Relaxed surfaces of SrSnLi2S4 (I-42m)

Miller indices refer to the conventional cell with roughly a = 6.6 Å, c = 7.9 Å. A slab's termination, or an adsorbate's site, needn't be the most stable one. Unless it was free, the lattice is the bulk crystal's, which may come from another functional.

A (001) slab (10 Li, 20 S, 5 Sn and 5 Sr atoms), relaxed in r2SCAN+rVV10 with the first 14 atoms held:
40
Lattice="6.6735 0 0 0 6.6735 0 0 0 35.1906" pbc="T T F"
S 5.286 1.387 15.005
S 1.387 5.286 15.005
Li 3.337 0 15.616
Li 0 3.337 15.616
S 1.949 1.949 16.228
S 4.724 4.724 16.228
Sr 0 0 17.595
Sn 3.337 3.337 17.595
S 4.724 1.949 18.963
S 1.949 4.724 18.963
Li 3.337 0 19.574
Li 0 3.337 19.574
S 1.387 1.387 20.186
S 5.286 5.286 20.186
Li 0 3.337 7.811
S 1.784 1.938 8.273
S 4.889 4.736 8.273
Sn 3.337 3.337 9.461
Sr 0 0 9.882
S 4.681 1.965 10.93
S 1.992 4.709 10.93
Li 3.337 0 11.548
Li 0 3.337 11.538
S 1.382 1.39 12.28
S 5.292 5.283 12.28
Sr 3.337 3.337 13.592
Sn 0 0 13.655
Sn 0 0 21.536
Sr 3.337 3.337 21.599
S 5.292 1.39 22.911
S 1.382 5.283 22.911
Li 3.337 0 23.643
Li 0 3.337 23.652
S 1.992 1.965 24.261
S 4.681 4.709 24.261
Sr 0 0 25.309
Sn 3.337 3.337 25.73
S 4.889 1.938 26.918
S 1.784 4.736 26.918
Li 0 3.337 27.379
